Relaxed structures from a DFT study of a free-standing (100) film of 6 cation layers cut from monoclinic (P21/c) HfO2; 2×1 cell, bare

They can include metastable forms, forms that only their symmetry keeps from distorting, and reference structures, such as a clean host or a free molecule. Many lattices were held, and may come from another functional. Learned potentials proposed many of the starting structures, and made any amorphous part.

A film (24 Hf and 48 O atoms), relaxed in r2SCAN+rVV10:
72
Lattice="10.3658 0 0 0 5.2489 0 0 0 28.3" pbc="T T F"
O 0.91 1.202 7.021
O 6.094 1.202 7.02
O 1.685 3.826 7.02
O 6.869 3.826 7.022
Hf 2.234 0.184 8.039
Hf 7.417 0.185 8.039
Hf 0.362 2.81 8.039
Hf 5.545 2.809 8.039
O 3.819 1.487 8.789
O 9.002 1.49 8.791
O 3.959 4.112 8.789
O 9.142 4.115 8.791
O 1.33 1.64 9.472
O 6.514 1.639 9.472
O 1.265 4.264 9.472
O 6.449 4.264 9.473
Hf 4.928 0.282 10.227
Hf 10.111 0.285 10.228
Hf 2.85 2.907 10.227
Hf 8.033 2.909 10.228
O 4.367 2.055 11.244
O 3.412 4.679 11.244
O 9.545 2.056 11.25
O 8.599 4.68 11.251
O 0.808 0.227 11.998
O 5.995 0.223 11.999
O 1.783 2.848 11.998
O 6.97 2.851 11.997
Hf 0.229 2.006 13.017
Hf 5.418 2.003 13.011
Hf 2.36 4.628 13.01
Hf 7.55 4.63 13.017
O 3.84 0.673 13.845
O 3.938 3.297 13.845
O 9.027 0.675 13.871
O 9.117 3.299 13.87
O 1.342 0.784 14.401
O 6.531 0.789 14.405
O 1.248 3.414 14.405
O 6.437 3.408 14.402
Hf 2.826 2.074 15.235
Hf 4.953 4.698 15.235
Hf 8.004 2.087 15.26
Hf 10.14 4.711 15.26
O 4.377 1.223 16.252
O 9.564 1.253 16.272
O 3.403 3.847 16.253
O 8.581 3.877 16.273
O 1.779 2.013 16.988
O 6.952 2.04 17.042
O 5.999 4.637 16.989
O 0.826 4.664 17.043
Hf 5.437 1.15 18.02
Hf 0.255 1.184 18.05
Hf 2.341 3.774 18.021
Hf 7.524 3.809 18.049
O 3.959 2.431 18.791
O 9.087 2.529 18.794
O 3.82 5.056 18.792
O 9.057 5.154 18.794
O 1.279 2.55 19.4
O 6.5 5.175 19.4
O 6.482 2.562 19.59
O 1.297 5.187 19.591
Hf 2.951 1.243 20.227
Hf 8.131 1.168 20.236
Hf 10.013 3.792 20.236
Hf 4.828 3.868 20.227
O 4.283 0.225 21.239
O 3.496 2.85 21.238
O 9.399 2.256 21.28
O 8.745 4.88 21.28

A film (24 Hf and 48 O atoms), relaxed in r2SCAN+rVV10:
72
Lattice="10.3658 0 0 0 5.2489 0 0 0 28.3" pbc="T T F"
O 0.897 1.23 7.043
O 6.798 1.82 7.001
O 1.681 3.855 7.042
O 6.147 4.445 7.003
Hf 7.414 0.286 8.046
Hf 5.532 2.909 8.047
Hf 2.228 0.21 8.055
Hf 0.351 2.836 8.055
O 3.883 1.514 8.691
O 9.064 4.142 8.694
O 9.045 1.53 8.883
O 3.9 4.15 8.881
O 6.488 1.548 9.489
O 1.359 1.647 9.491
O 6.458 4.173 9.489
O 1.221 4.271 9.491
Hf 4.925 0.267 10.232
Hf 8.021 2.895 10.233
Hf 10.108 0.305 10.262
Hf 2.838 2.927 10.262
O 4.356 2.038 11.236
O 8.595 4.662 11.243
O 9.544 2.065 11.297
O 3.398 4.689 11.29
O 0.801 0.232 12.028
O 5.982 0.197 12.01
O 6.968 2.825 12.009
O 1.775 2.853 12.029
Hf 5.409 1.988 13.018
Hf 2.351 4.627 13.043
Hf 7.545 4.615 13.025
Hf 0.223 2.004 13.05
O 3.836 0.668 13.867
O 9.017 0.665 13.888
O 3.934 3.287 13.862
O 9.107 3.295 13.892
O 1.337 0.776 14.433
O 6.523 0.779 14.412
O 1.239 3.406 14.438
O 6.431 3.398 14.409
Hf 2.823 2.066 15.257
Hf 7.994 2.078 15.276
Hf 4.95 4.689 15.25
Hf 10.13 4.704 15.283
O 4.373 1.214 16.271
O 9.557 1.248 16.29
O 3.397 3.841 16.271
O 8.571 3.869 16.291
O 1.776 2.004 17.011
O 5.994 4.628 17.005
O 6.945 2.031 17.058
O 0.817 4.656 17.065
Hf 5.431 1.141 18.038
Hf 2.335 3.768 18.039
Hf 0.248 1.178 18.068
Hf 7.518 3.799 18.068
O 3.953 2.424 18.809
O 9.081 2.521 18.812
O 3.814 5.049 18.809
O 9.051 5.146 18.812
O 1.273 2.544 19.419
O 6.494 5.165 19.417
O 6.476 2.553 19.607
O 1.29 5.181 19.609
Hf 2.945 1.236 20.245
Hf 4.822 3.86 20.245
Hf 8.125 1.159 20.255
Hf 10.007 3.785 20.254
O 4.276 0.216 21.257
O 9.393 2.248 21.297
O 3.492 2.841 21.258
O 8.739 4.872 21.299
